Relaxed structures from a DFT study of these cases:
- the reaction Ru(dmbd)(CO)3 → Ru(dmbd)(CO)2* + CO (Ru(dmbd)(CO)3 = tricarbonyl(2,3-dimethylbutadiene)ruthenium) on amorphous HfO2 with 6.7 OH per nm²
- the reaction O-H* + Ru(dmbd)(CO)3 → O-Ru(CO)3(dmbd·H)* (Ru(dmbd)(CO)3 = tricarbonyl(2,3-dimethylbutadiene)ruthenium) on amorphous HfO2 with 6.7 OH per nm²
- tricarbonyl(2,3-dimethylbutadiene)ruthenium adsorbed on amorphous HfO2 with 6.7 OH per nm²

They can include metastable forms and reference structures, such as a clean host or a free molecule. Learned potentials proposed many of the starting structures, and made any amorphous part.

A slab (C9H24Hf28O66Ru), relaxed in r2SCAN+rVV10 with the first 49 atoms held:
128
Lattice="11.0452 0 0 -0.3012 10.8186 0 0 0 35" pbc="T T F"
H 3.936 6.808 6
O 4.146 7.474 6.655
H 0.503 1.544 7.021
H 2.618 3.776 7.006
O 1.034 0.885 7.479
O 1.971 3.436 7.627
H 6.892 8.544 7.691
O 1.544 9.102 7.87
O 9.528 8.735 8.066
Hf 3.057 7.979 8.209
H 4.377 10.627 8.22
O 2.018 6.307 8.3
O 4.565 9.685 8.312
O 6.901 8.256 8.61
Hf -0.088 9.996 8.558
O 10.165 4.413 8.75
Hf 2.333 1.742 8.914
O 4.261 1.958 8.916
Hf 1.026 4.792 8.981
H 6.879 6.044 8.958
O 9.872 0.572 9.287
O 6.962 5.309 9.578
O 7.57 2.533 9.751
Hf 8.725 8.243 9.782
O 1.72 0.124 9.932
Hf 5.617 9.168 10.042
O 1.548 3.061 10.13
Hf 8.717 4.309 10.109
O 3.958 7.954 10.117
Hf 5.618 2.347 10.356
O 9.403 6.454 10.39
O 10.53 9.066 10.431
O 5.564 0.263 10.567
Hf 8.797 1.012 10.78
O 7.66 9.826 10.836
O 0.983 5.385 10.872
O 5.046 4.194 10.951
O 6.887 7.56 10.973
O 9.74 2.813 11.216
Hf 6.206 5.764 11.69
O 1.466 8.172 11.661
Hf 0.732 10.249 11.7
Hf -0.152 6.857 11.828
Hf 0.517 3.438 11.92
O 7.726 4.499 11.956
O 4.279 2.08 12.061
O 6.846 1.814 12.203
Hf 3.387 7.977 12.179
O 5.192 9.052 12.168
O 9.965 0.175 12.263
O 4.18 6.125 12.347
O 0.99 1.493 12.352
Hf 5.16 0.302 12.624
O 10.294 5.041 12.607
O 2.785 10.19 12.551
Hf 7.379 8.699 12.747
Hf 4.038 3.959 12.825
O 9.404 8.103 12.791
O 2.068 3.987 13.153
O 6.747 6.896 13.478
O 6.698 10.469 13.483
Hf 7.491 3.153 13.588
O 5.814 4.312 13.602
O 0.445 9.913 13.731
O 0.381 6.886 13.921
Hf 10.786 1.07 13.994
O 3.005 8.122 14.24
O 8.859 1.74 14.268
O -0.06 3.159 14.251
O 4.467 0.086 14.522
Hf 10.237 5.157 14.591
Hf 10.14 8.612 14.744
O 8.295 4.708 14.821
O 7.941 8.777 14.843
Hf 2.253 10.092 14.755
O 3.892 2.813 14.858
H 5.806 4.871 14.964
Hf 7.896 0.152 15.141
O 1.573 1.227 15.069
O 6.551 1.908 15.059
Hf 1.888 3.339 15.136
O 3.224 5.251 15.086
Hf 7.433 6.698 15.386
Hf 1.909 6.831 15.366
O 9.62 10.537 15.407
O 9.472 6.852 15.626
O 0.774 5.058 15.828
O 5.891 5.313 15.887
O 0.987 8.646 15.866
Hf 4.851 1.436 15.956
O 6.511 0.003 16.702
O 3.134 10.757 16.693
Hf 4.153 4.827 16.864
O 6.694 7.637 16.992
H 6.063 9.915 17.02
O 2.579 3.455 17.13
H 1.087 1.308 17.213
O 2.939 6.608 17.186
O 5.201 2.976 17.446
H 6.15 3.139 17.504
H 2.605 10.783 17.502
H 6.123 7.153 17.605
O 9.804 4.315 17.881
H 3.14 7.159 17.947
H 0.239 9.522 17.925
C 10.859 4.003 18.198
H 10.727 1.298 18.257
C 0.769 1.409 18.259
O 4.829 5.661 18.593
Ru 1.414 3.364 18.849
H 3.152 2.385 18.992
C 0.28 9.841 18.972
C 1.365 0.3 19.084
H 5.491 5.195 19.109
H 10.294 10.007 19.296
C 1.995 5.159 19.552
H 0.693 9.02 19.557
C 2.516 0.42 19.775
H 4.348 1.569 19.848
C 3.264 1.721 19.882
H 3.867 9.9 20.041
O 2.034 6.148 20.114
C 0.505 3 20.442
C 2.906 10.13 20.514
H 2.328 9.212 20.559
H 3.068 2.247 20.82
O -0.062 2.745 21.403
H 3.134 10.437 21.54

A slab (C8H24Hf28O65Ru), relaxed in r2SCAN+rVV10 with the first 49 atoms held:
126
Lattice="11.0452 0 0 -0.3012 10.8186 0 0 0 35" pbc="T T F"
H 3.936 6.808 6
O 4.147 7.473 6.655
H 0.503 1.544 7.021
H 2.618 3.776 7.005
O 1.034 0.885 7.479
O 1.971 3.436 7.627
H 6.892 8.544 7.691
O 1.544 9.102 7.869
O 9.528 8.735 8.066
Hf 3.057 7.979 8.209
H 4.377 10.627 8.22
O 2.018 6.307 8.3
O 4.565 9.685 8.311
O 6.901 8.257 8.61
Hf -0.088 9.996 8.559
O 10.165 4.413 8.75
Hf 2.333 1.742 8.914
O 4.261 1.958 8.916
Hf 1.026 4.792 8.981
H 6.879 6.044 8.958
O 9.872 0.572 9.287
O 6.962 5.309 9.578
O 7.571 2.533 9.751
Hf 8.725 8.243 9.782
O 1.72 0.124 9.932
Hf 5.617 9.168 10.042
O 1.548 3.061 10.13
Hf 8.717 4.309 10.109
O 3.958 7.954 10.117
Hf 5.618 2.347 10.356
O 9.403 6.454 10.389
O 10.53 9.066 10.431
O 5.564 0.263 10.567
Hf 8.797 1.012 10.78
O 7.66 9.826 10.836
O 0.983 5.385 10.872
O 5.046 4.194 10.951
O 6.887 7.56 10.973
O 9.74 2.813 11.216
Hf 6.206 5.764 11.69
O 1.466 8.172 11.661
Hf 0.733 10.249 11.7
Hf -0.152 6.857 11.828
Hf 0.517 3.438 11.92
O 7.726 4.499 11.956
O 4.279 2.079 12.061
O 6.846 1.814 12.203
Hf 3.387 7.977 12.179
O 5.192 9.052 12.168
O 9.954 0.17 12.262
O 0.978 1.476 12.334
O 4.169 6.114 12.323
O 2.797 10.177 12.547
Hf 5.164 0.305 12.639
O 10.29 5.036 12.586
Hf 4.016 4.01 12.755
O 9.398 8.098 12.816
Hf 7.37 8.667 12.768
O 2.084 3.851 13.157
O 6.754 6.859 13.476
O 6.698 10.44 13.507
Hf 7.463 3.128 13.608
O 5.763 4.255 13.596
O 0.451 9.902 13.724
O 0.406 6.858 13.901
Hf 10.784 1.065 13.98
O -0.078 3.154 14.221
O 3.024 8.11 14.242
O 8.853 1.739 14.286
O 4.425 0.158 14.524
Hf 10.237 5.143 14.57
O 8.278 4.716 14.823
H 5.719 4.995 14.847
Hf 10.172 8.595 14.751
Hf 2.25 10.085 14.758
O 7.889 8.718 14.926
O 6.516 1.857 15.019
O 3.184 5.186 14.98
O 1.566 1.224 15.061
Hf 7.904 0.147 15.154
Hf 1.855 3.322 15.164
O 3.89 2.865 15.327
O 9.614 10.509 15.35
Hf 7.482 6.655 15.428
Hf 1.94 6.793 15.365
O 9.512 6.829 15.608
O 0.746 5.044 15.819
O 5.807 5.418 15.774
O 0.988 8.615 15.848
Hf 4.923 1.321 16.095
O 3.144 10.655 16.685
O 6.615 0.083 16.792
Hf 4.188 4.649 16.771
O 2.989 6.468 17.139
O 2.352 3.6 17.246
O 7.069 7.079 17.389
H 8.909 9.575 17.423
H 6.4 10.19 17.458
H 2.733 10.504 17.54
O 5.089 2.819 17.581
H 1.685 4.165 17.651
H 6.352 6.5 17.726
H 10.007 7.343 17.827
H 3.22 6.932 17.948
H 5.685 2.88 18.329
O 4.97 5.458 18.445
H 0.203 8.349 18.543
C 8.622 9.643 18.468
C 10.343 7.779 18.769
H 8.506 10.669 18.809
C 5.398 9.09 19.141
H 5.267 5.065 19.266
Ru 7.095 8.328 19.314
C 9.297 8.694 19.328
O 4.354 9.589 19.258
H 10.607 6.969 19.447
C 6.456 6.941 20.397
C 8.828 8.619 20.659
H 7.767 10.541 20.709
C 7.715 9.49 20.979
O 6.132 6.113 21.138
H 9.673 6.705 21.249
C 9.358 7.654 21.678
H 7.246 9.326 21.944
H 10.22 8.095 22.188
H 8.6 7.451 22.435

A slab (C8H24Hf28O65Ru), relaxed in r2SCAN+rVV10 with the first 49 atoms held:
126
Lattice="11.0452 0 0 -0.3012 10.8186 0 0 0 35" pbc="T T F"
H 3.936 6.808 6
O 4.146 7.474 6.655
H 0.503 1.544 7.021
H 2.618 3.776 7.005
O 1.034 0.885 7.479
O 1.971 3.436 7.627
H 6.892 8.544 7.691
O 1.544 9.102 7.87
O 9.528 8.735 8.066
Hf 3.057 7.979 8.209
H 4.377 10.627 8.22
O 2.018 6.307 8.3
O 4.565 9.685 8.312
O 6.901 8.256 8.61
Hf -0.088 9.996 8.558
O 10.165 4.413 8.75
Hf 2.333 1.742 8.914
O 4.261 1.958 8.916
Hf 1.026 4.792 8.981
H 6.879 6.044 8.958
O 9.872 0.572 9.287
O 6.962 5.309 9.578
O 7.57 2.533 9.751
Hf 8.725 8.243 9.782
O 1.72 0.124 9.932
Hf 5.617 9.168 10.042
O 1.548 3.061 10.13
Hf 8.717 4.309 10.109
O 3.958 7.954 10.117
Hf 5.618 2.347 10.356
O 9.403 6.454 10.39
O 10.53 9.066 10.431
O 5.564 0.263 10.567
Hf 8.797 1.012 10.78
O 7.66 9.826 10.836
O 0.983 5.385 10.872
O 5.046 4.194 10.951
O 6.887 7.56 10.973
O 9.74 2.813 11.216
Hf 6.206 5.764 11.69
O 1.466 8.172 11.661
Hf 0.732 10.249 11.7
Hf -0.152 6.857 11.828
Hf 0.517 3.438 11.92
O 7.726 4.499 11.956
O 4.279 2.08 12.061
O 6.846 1.814 12.203
Hf 3.387 7.977 12.179
O 5.192 9.052 12.168
O 9.965 0.17 12.256
O 0.985 1.478 12.34
O 4.17 6.116 12.325
Hf 5.157 0.301 12.638
O 10.298 5.038 12.599
O 2.798 10.193 12.554
Hf 4.024 4.006 12.769
O 9.394 8.103 12.816
Hf 7.369 8.666 12.77
O 2.086 3.878 13.147
O 6.748 6.857 13.471
O 6.703 10.444 13.507
Hf 7.478 3.129 13.596
O 5.778 4.253 13.597
O 0.452 9.908 13.727
O 0.404 6.872 13.892
Hf 10.787 1.061 13.983
O -0.064 3.149 14.212
O 3.041 8.135 14.231
O 8.857 1.727 14.262
O 4.453 0.149 14.542
Hf 10.259 5.131 14.586
O 8.281 4.735 14.766
H 5.72 4.981 14.849
Hf 10.167 8.595 14.755
Hf 2.256 10.106 14.756
O 7.886 8.707 14.928
O 3.221 5.207 14.968
O 1.572 1.222 15.068
O 6.558 1.873 15.071
Hf 1.867 3.329 15.144
Hf 7.904 0.146 15.155
O 3.899 2.872 15.235
Hf 1.952 6.81 15.33
Hf 7.509 6.608 15.4
O 9.607 10.507 15.373
O 9.537 6.825 15.612
O 0.811 5.069 15.777
O 5.82 5.412 15.774
O 0.996 8.63 15.843
Hf 4.917 1.383 16.079
O 3.127 10.72 16.717
O 6.56 0.004 16.775
Hf 4.184 4.716 16.777
O 9.801 3.677 17.104
O 3.011 6.54 17.083
O 2.38 3.586 17.22
H 6.106 9.993 17.239
O 7.182 6.961 17.399
H 2.518 10.807 17.455
O 5.082 2.885 17.563
H 1.674 4.092 17.639
C 9.293 4.529 17.715
H 6.318 6.678 17.757
H 3.192 6.937 17.939
H 10.05 9.03 18.027
H 0.495 7.686 18.069
H 8.284 9.09 18.181
H 5.608 2.924 18.371
O 4.815 5.619 18.472
H 0.96 6.088 18.657
C 9.222 9.007 18.736
Ru 8.473 5.76 18.85
C 0.538 7.05 18.952
H 5.323 5.217 19.178
H 9.302 9.889 19.378
C 7.358 4.429 19.474
C 10.26 6.842 19.615
C 9.192 7.766 19.577
H 1.241 7.504 19.661
O 6.784 3.522 19.935
H 7.106 7.995 20.051
H 10.736 4.828 20.228
C 9.981 5.603 20.325
C 7.978 7.382 20.252
H 9.556 5.647 21.324
H 8.03 7.006 21.268

A slab (H14Hf28O63), relaxed in r2SCAN+rVV10 with the first 49 atoms held:
105
Lattice="11.0452 0 0 -0.3012 10.8186 0 0 0 35" pbc="T T F"
H 3.936 6.808 6
O 4.146 7.474 6.655
H 0.503 1.544 7.021
H 2.618 3.776 7.006
O 1.034 0.885 7.479
O 1.971 3.436 7.627
H 6.892 8.544 7.691
O 1.544 9.102 7.87
O 9.528 8.735 8.066
Hf 3.057 7.979 8.209
H 4.377 10.627 8.22
O 2.018 6.307 8.3
O 4.565 9.685 8.312
O 6.901 8.256 8.61
Hf -0.088 9.996 8.558
O 10.165 4.413 8.75
Hf 2.333 1.742 8.914
O 4.261 1.958 8.916
Hf 1.026 4.792 8.981
H 6.879 6.044 8.958
O 9.872 0.572 9.287
O 6.962 5.309 9.578
O 7.57 2.533 9.751
Hf 8.725 8.243 9.782
O 1.72 0.124 9.932
Hf 5.617 9.168 10.042
O 1.548 3.061 10.13
Hf 8.717 4.309 10.109
O 3.958 7.954 10.117
Hf 5.618 2.347 10.356
O 9.403 6.454 10.39
O 10.53 9.066 10.431
O 5.564 0.263 10.567
Hf 8.797 1.012 10.78
O 7.66 9.826 10.836
O 0.983 5.385 10.872
O 5.046 4.194 10.951
O 6.887 7.56 10.973
O 9.74 2.813 11.216
Hf 6.206 5.764 11.69
O 1.466 8.172 11.661
Hf 0.732 10.249 11.7
Hf -0.152 6.857 11.828
Hf 0.517 3.438 11.92
O 7.726 4.499 11.956
O 4.279 2.08 12.061
O 6.846 1.814 12.203
Hf 3.387 7.977 12.179
O 5.192 9.052 12.168
O 9.957 0.163 12.262
O 0.979 1.477 12.338
O 4.173 6.113 12.33
O 2.798 10.177 12.55
Hf 5.153 0.3 12.635
O 10.298 5.037 12.594
Hf 7.383 8.696 12.745
Hf 4.025 4.007 12.763
O 9.407 8.092 12.79
O 2.089 3.867 13.161
O 6.731 6.884 13.467
O 6.689 10.458 13.489
Hf 7.481 3.124 13.611
O 5.77 4.237 13.609
O 0.451 9.904 13.728
O 0.392 6.87 13.917
Hf 10.789 1.062 13.99
O -0.072 3.154 14.23
O 3.019 8.108 14.241
O 8.859 1.723 14.262
O 4.432 0.151 14.532
Hf 10.226 5.152 14.58
O 8.282 4.697 14.802
Hf 10.158 8.593 14.753
O 7.94 8.762 14.836
Hf 2.248 10.083 14.76
H 5.795 4.865 14.921
O 3.203 5.195 15.014
Hf 7.913 0.127 15.142
O 1.572 1.224 15.07
O 6.564 1.862 15.095
Hf 1.862 3.327 15.165
O 3.9 2.856 15.316
Hf 7.42 6.692 15.377
Hf 1.932 6.799 15.375
O 9.629 10.517 15.393
O 9.461 6.837 15.618
O 0.748 5.048 15.82
O 5.879 5.309 15.839
O 0.994 8.618 15.858
Hf 4.931 1.322 16.09
O 3.119 10.671 16.709
O 6.25 10.702 16.717
Hf 4.191 4.669 16.803
O 6.646 7.634 16.963
H 6.156 9.776 17.011
O 2.966 6.459 17.164
O 2.353 3.589 17.25
H 6.061 7.127 17.547
H 2.519 10.72 17.458
O 5.059 2.803 17.612
H 1.684 4.159 17.645
H 3.178 6.92 17.979
H 5.558 2.82 18.43
O 4.913 5.536 18.487
H 5.623 5.196 19.033

A slab (C8H24Hf28O65Ru), relaxed in r2SCAN+rVV10 with the first 49 atoms held:
126
Lattice="11.0452 0 0 -0.3012 10.8186 0 0 0 35" pbc="T T F"
H 3.936 6.808 6
O 4.146 7.474 6.655
H 0.503 1.544 7.021
H 2.618 3.776 7.006
O 1.034 0.885 7.479
O 1.971 3.436 7.627
H 6.892 8.544 7.691
O 1.544 9.102 7.87
O 9.528 8.735 8.066
Hf 3.057 7.979 8.209
H 4.377 10.627 8.22
O 2.018 6.307 8.3
O 4.565 9.685 8.312
O 6.901 8.256 8.61
Hf -0.088 9.996 8.558
O 10.165 4.413 8.75
Hf 2.333 1.742 8.914
O 4.261 1.958 8.916
Hf 1.026 4.792 8.981
H 6.879 6.044 8.958
O 9.872 0.572 9.287
O 6.962 5.309 9.578
O 7.57 2.533 9.751
Hf 8.725 8.243 9.782
O 1.72 0.124 9.932
Hf 5.617 9.168 10.042
O 1.548 3.061 10.13
Hf 8.717 4.309 10.109
O 3.958 7.954 10.117
Hf 5.618 2.347 10.356
O 9.403 6.454 10.39
O 10.53 9.066 10.431
O 5.564 0.263 10.567
Hf 8.797 1.012 10.78
O 7.66 9.826 10.836
O 0.983 5.385 10.872
O 5.046 4.194 10.951
O 6.887 7.56 10.973
O 9.74 2.813 11.216
Hf 6.206 5.764 11.69
O 1.466 8.172 11.661
Hf 0.732 10.249 11.7
Hf -0.152 6.857 11.828
Hf 0.517 3.438 11.92
O 7.726 4.499 11.956
O 4.279 2.08 12.061
O 6.846 1.814 12.203
Hf 3.387 7.977 12.179
O 5.192 9.052 12.168
O 9.989 0.158 12.227
O 1.002 1.485 12.333
O 4.177 6.113 12.333
O 2.807 10.174 12.55
Hf 5.166 0.295 12.636
O 10.291 5.04 12.589
Hf 4.026 3.997 12.771
O 9.398 8.099 12.795
Hf 7.38 8.716 12.762
O 2.082 3.9 13.163
O 6.735 6.892 13.474
Hf 7.478 3.124 13.607
O 5.772 4.245 13.613
O 6.681 10.463 13.55
O 0.463 9.895 13.718
O 0.378 6.875 13.919
Hf 10.794 1.058 13.96
O 8.848 1.694 14.192
O -0.087 3.148 14.215
O 3.014 8.11 14.244
O 4.43 0.169 14.528
Hf 10.205 5.149 14.573
O 8.269 4.67 14.813
Hf 10.155 8.584 14.756
Hf 2.247 10.081 14.752
O 7.942 8.768 14.865
H 5.794 4.836 14.951
O 3.193 5.229 15.033
O 1.565 1.232 15.065
Hf 1.839 3.326 15.15
Hf 7.954 0.153 15.21
O 6.593 1.896 15.169
O 3.888 2.883 15.242
O 9.66 10.515 15.322
Hf 7.39 6.697 15.375
Hf 1.908 6.81 15.374
O 9.427 6.816 15.595
O 0.725 5.045 15.81
O 5.874 5.281 15.869
O 0.993 8.629 15.856
Hf 4.889 1.368 16.062
H 9.101 2.199 16.439
O 3.108 10.691 16.7
O 6.143 10.673 16.736
Hf 4.144 4.706 16.815
O 6.509 7.696 16.885
H 5.98 9.714 16.874
O 2.322 3.586 17.232
H 7.37 3.687 17.205
O 2.892 6.462 17.191
C 9.258 1.738 17.414
H 10.284 1.407 17.55
H 5.925 7.194 17.475
H 2.516 10.728 17.455
O 4.936 2.807 17.621
H 1.636 4.157 17.597
O 9.463 8.637 17.89
H 3.085 6.927 18.008
C 8.682 9.482 17.97
H 8.604 4.515 18.145
C 7.858 3.71 18.178
Ru 8.025 0.206 18.429
C 8.569 2.431 18.481
H 5.327 2.786 18.496
O 4.864 5.595 18.485
H 7.134 3.981 18.946
H 5.633 5.315 18.982
H 10.46 0.71 19.458
C 6.566 10.14 19.624
C 8.633 1.87 19.773
C 9.462 0.691 19.89
O 5.845 9.584 20.327
H 6.936 2.863 20.707
H 9.42 0.161 20.836
C 7.901 2.424 20.96
H 8.503 3.202 21.441
H 7.732 1.64 21.698
